Relaxed crystal structures

Li9Mn10O20 (P1), relaxed in r2SCAN+U:
{"group": "P1", "cell": {"a": 5.054, "b": 7.814, "c": 10.481, "alpha": 106.51, "beta": 101.35, "gamma": 105.14}, "sites": [["Li", "1a", 0, 0, 0], ["Li", "1a", 0.0004, 0.9775, 0.4965], ["Li", "1a", 0.1478, 0.3448, 0.4925], ["Li", "1a", 0.1789, 0.3546, 0.9974], ["Li", "1a", 0.4093, 0.8086, 0.0117], ["Li", "1a", 0.5614, 0.1397, 0.5049], ["Li", "1a", 0.5731, 0.1578, 0.0127], ["Li", "1a", 0.7762, 0.0734, 0.2583], ["Li", "1a", 0.7811, 0.0703, 0.7375], ["Mn", "1a", 0.2014, 0.8905, 0.2514], ["Mn", "1a", 0.2075, 0.8913, 0.7512], ["Mn", "1a", 0.3619, 0.2624, 0.2549], ["Mn", "1a", 0.3699, 0.2675, 0.7544], ["Mn", "1a", 0.5795, 0.685, 0.2517], ["Mn", "1a", 0.5908, 0.6902, 0.7502], ["Mn", "1a", 0.7723, 0.5792, 0.5008], ["Mn", "1a", 0.7922, 0.5852, 0.0025], ["Mn", "1a", 0.9805, 0.471, 0.2534], ["Mn", "1a", 0.9885, 0.4762, 0.7555], ["O", "1a", 0.0007, 0.2518, 0.6393], ["O", "1a", 0.0082, 0.2485, 0.1319], ["O", "1a", 0.1764, 0.1095, 0.3711], ["O", "1a", 0.1822, 0.6225, 0.6573], ["O", "1a", 0.1932, 0.1168, 0.8701], ["O", "1a", 0.2084, 0.6477, 0.1361], ["O", "1a", 0.3484, 0.4998, 0.3668], ["O", "1a", 0.3567, 0.5112, 0.8703], ["O", "1a", 0.3887, 0.0451, 0.1329], ["O", "1a", 0.3869, 0.0519, 0.6388], ["O", "1a", 0.5692, 0.9132, 0.8684], ["O", "1a", 0.5707, 0.9184, 0.3599], ["O", "1a", 0.6262, 0.4591, 0.633], ["O", "1a", 0.6272, 0.456, 0.1216], ["O", "1a", 0.7564, 0.3404, 0.3771], ["O", "1a", 0.79, 0.3562, 0.8629], ["O", "1a", 0.8085, 0.8186, 0.1264], ["O", "1a", 0.822, 0.8194, 0.6354], ["O", "1a", 0.9273, 0.6978, 0.3764], ["O", "1a", 0.9546, 0.7059, 0.8795]]}

Na2MnO3 (C2/m), relaxed in HSE06:
{"group": "C2/m", "cell": {"a": 5.171, "b": 8.963, "c": 5.609, "beta": 108.51}, "sites": [["Na", "2a", 0, 0, 0], ["Na", "2d", 0, 0.5, 0.5], ["Na", "4g", 0, 0.3425, 0], ["Mn", "4h", 0, 0.1674, 0.5], ["O", "4i", 0.1896, 0, 0.6983], ["O", "8j", 0.2432, 0.1896, 0.303]]}

LiMn10O20 (C2/c), relaxed in r2SCAN+U:
{"group": "C2/c", "cell": {"a": 18.033, "b": 8.076, "c": 12.851, "beta": 134.21}, "sites": [["Li", "4e", 0, 0.8717, 0.25], ["Mn", "4a", 0, 0, 0], ["Mn", "4c", 0.25, 0.25, 0], ["Mn", "8f", 0.0515, 0.2471, 0.3993], ["Mn", "8f", 0.0979, 0.4955, 0.2941], ["Mn", "8f", 0.1464, 0.2546, 0.6935], ["Mn", "8f", 0.2037, 0, 0.1062], ["O", "8f", 0.0105, 0.2347, 0.5009], ["O", "8f", 0.0455, 0.4792, 0.382], ["O", "8f", 0.0588, 0.0075, 0.4201], ["O", "8f", 0.0865, 0.258, 0.2899], ["O", "8f", 0.0964, 0.2727, 0.7816], ["O", "8f", 0.1409, 0.0187, 0.6801], ["O", "8f", 0.1558, 0.4913, 0.7141], ["O", "8f", 0.1872, 0.2355, 0.5907], ["O", "8f", 0.2181, 0.2335, 0.1171], ["O", "8f", 0.2386, 0.4887, 0.9722]]}
